Relaxed structures: Fm-3m TiN(100) on P42/mnm SnO2(110)

5 cells of TiN(100) on 2 of SnO2(110), with [031] along [001]; the film is strained by +0.4% and −4.2% in the plane and +0.9% along its normal. The learned potential PET-MAD placed the film on the substrate, for up to three pairs of terminations. DFT then relaxed up to 6 Å on each side of the interface, with the rest of the substrate held and the rest of the film rigid, and the same atoms of each slab alone.

The interface (30 N, 48 O, 24 Sn and 30 Ti atoms), relaxed in r2SCAN+rVV10:
132
Lattice="6.4097 0 0 0 6.7203 0 0 0 46.08" pbc="T T F"
O 3.204 0 6.943
O 6.409 0 6.943
O 1.602 2.111 8.116
O 4.807 2.111 8.116
O 1.602 4.6 8.113
O 4.806 4.6 8.113
Sn 1.602 6.716 8.108
Sn 4.807 6.716 8.108
Sn 3.204 3.356 8.378
Sn 6.409 3.356 8.378
O 0.001 6.716 9.556
O 3.206 6.716 9.556
O -0.001 3.359 10.371
O 3.204 3.359 10.371
O 1.603 1.313 11.649
O 4.807 1.313 11.649
Sn 0 6.718 11.602
Sn 3.205 6.718 11.602
Sn 1.602 3.358 11.691
Sn 4.807 3.358 11.691
O 1.602 5.403 11.65
O 4.807 5.403 11.65
O 0 3.36 12.948
O 3.205 3.36 12.948
O 0 0 13.696
O 3.205 0 13.696
Sn 1.602 0 15.002
Sn 4.807 0 15.002
O 1.602 2.054 15.002
O 4.807 2.054 15.002
Sn 0 3.36 15.002
Sn 3.205 3.36 15.002
O 1.602 4.666 15.002
O 4.807 4.666 15.002
O 0 0 16.308
O 3.205 0 16.308
O 0 3.36 17.056
O 3.205 3.36 17.056
Sn 0 0 18.362
Sn 3.205 0 18.362
O 1.602 1.306 18.362
O 4.807 1.306 18.362
Sn 1.602 3.36 18.362
Sn 4.807 3.36 18.362
O 1.602 5.414 18.362
O 4.807 5.414 18.362
O 0 3.36 19.668
O 3.205 3.36 19.668
O 0 0 20.416
O 3.205 0 20.416
Sn 1.603 0.001 21.689
Sn 4.808 0.001 21.715
O 1.597 2.051 21.727
Sn 0.007 3.367 21.715
Sn 3.199 3.355 21.715
O 1.609 4.671 21.727
O 4.814 2.054 21.768
O 4.802 4.668 21.768
O 3.181 0.033 23.043
O 0.025 6.693 23.044
O 3.161 3.336 23.785
O 0.047 3.388 23.785
Sn 4.809 3.364 25.028
Sn 3.209 0.089 25.071
Sn 6.409 6.639 25.072
O 4.876 1.309 25.168
Sn 1.604 3.364 25.164
O 4.742 5.419 25.167
O 1.522 1.309 25.407
O 1.688 5.419 25.404
O 3.279 3.129 26.389
O 6.34 3.601 26.389
N 2.888 0.681 28.339
Ti 3.519 2.718 28.281
Ti 6.104 4.012 28.281
N 0.326 6.05 28.339
N 5.435 2.006 28.428
N 4.188 4.725 28.428
Ti 4.812 0.006 28.484
Ti 0.971 1.345 28.498
N 1.606 3.366 28.49
Ti 2.242 5.386 28.499
N 4.812 0.006 30.486
Ti 2.897 0.703 30.538
N 0.959 1.341 30.493
Ti 5.443 2.051 30.535
N 3.525 2.692 30.487
Ti 1.607 3.366 30.548
N 6.098 4.039 30.487
Ti 4.18 4.68 30.535
N 2.255 5.39 30.493
Ti 0.317 6.028 30.539
Ti 4.812 0.005 32.602
Ti 0.964 1.349 32.596
Ti 3.53 2.694 32.635
Ti 6.093 4.038 32.635
Ti 2.249 5.382 32.596
N 2.889 0.681 32.67
N 5.452 2.025 32.671
N 1.607 3.366 32.678
N 4.172 4.706 32.671
N 0.325 6.051 32.67
N 4.813 0.006 34.762
Ti 2.889 0.678 34.795
N 0.967 1.35 34.762
Ti 5.453 2.023 34.795
N 3.531 2.694 34.762
Ti 1.607 3.367 34.795
N 6.095 4.038 34.762
Ti 4.171 4.711 34.795
N 2.249 5.382 34.762
Ti 0.325 6.055 34.795
Ti 4.809 0.004 36.884
N 2.888 0.676 36.906
Ti 0.964 1.348 36.884
N 5.452 2.02 36.906
Ti 3.527 2.692 36.884
N 1.606 3.364 36.906
Ti 6.091 4.036 36.884
N 4.17 4.708 36.906
Ti 2.245 5.38 36.884
N 0.324 6.053 36.906
Ti 2.888 0.675 38.906
Ti 5.452 2.02 38.906
Ti 1.606 3.364 38.906
Ti 4.17 4.708 38.906
Ti 0.324 6.052 38.906
N 4.812 0.006 39.113
N 0.967 1.35 39.113
N 3.53 2.694 39.113
N 6.094 4.038 39.113
N 2.249 5.382 39.113

The strained slab of Fm-3m TiN(100) alone (30 N and 30 Ti atoms), relaxed in r2SCAN+rVV10:
60
Lattice="6.4097 0 0 0 6.7203 0 0 0 24" pbc="T T F"
N 2.892 0.68 6.619
N 5.456 2.024 6.619
N 1.61 3.368 6.619
N 4.174 4.712 6.619
N 0.328 6.056 6.619
Ti 4.815 0.008 6.812
Ti 0.969 1.352 6.812
Ti 3.533 2.696 6.812
Ti 6.097 4.04 6.812
Ti 2.251 5.385 6.812
N 4.815 0.009 8.794
Ti 2.892 0.681 8.838
N 0.969 1.353 8.794
Ti 5.456 2.025 8.838
N 3.533 2.697 8.794
Ti 1.61 3.369 8.838
N 6.097 4.041 8.794
Ti 4.174 4.713 8.838
N 2.251 5.385 8.794
Ti 0.328 6.057 8.838
Ti 4.815 0.009 10.887
Ti 0.969 1.353 10.887
Ti 3.533 2.697 10.887
Ti 6.097 4.041 10.887
Ti 2.251 5.385 10.887
N 2.892 0.681 10.965
N 5.456 2.025 10.965
N 1.61 3.369 10.965
N 4.174 4.713 10.965
N 0.328 6.057 10.965
N 4.816 0.009 13.051
Ti 2.892 0.681 13.084
N 0.97 1.353 13.051
Ti 5.456 2.026 13.084
N 3.534 2.697 13.051
Ti 1.61 3.37 13.084
N 6.098 4.041 13.051
Ti 4.174 4.714 13.084
N 2.252 5.385 13.051
Ti 0.328 6.058 13.084
Ti 4.812 0.007 15.173
N 2.891 0.679 15.195
Ti 0.967 1.351 15.173
N 5.455 2.023 15.195
Ti 3.53 2.695 15.173
N 1.609 3.367 15.195
Ti 6.094 4.039 15.173
N 4.173 4.711 15.195
Ti 2.248 5.383 15.173
N 0.327 6.056 15.195
Ti 2.891 0.678 17.195
Ti 5.455 2.023 17.195
Ti 1.609 3.367 17.195
Ti 4.173 4.711 17.195
Ti 0.327 6.055 17.195
N 4.815 0.009 17.402
N 0.97 1.353 17.402
N 3.534 2.697 17.402
N 6.097 4.041 17.402
N 2.252 5.385 17.402
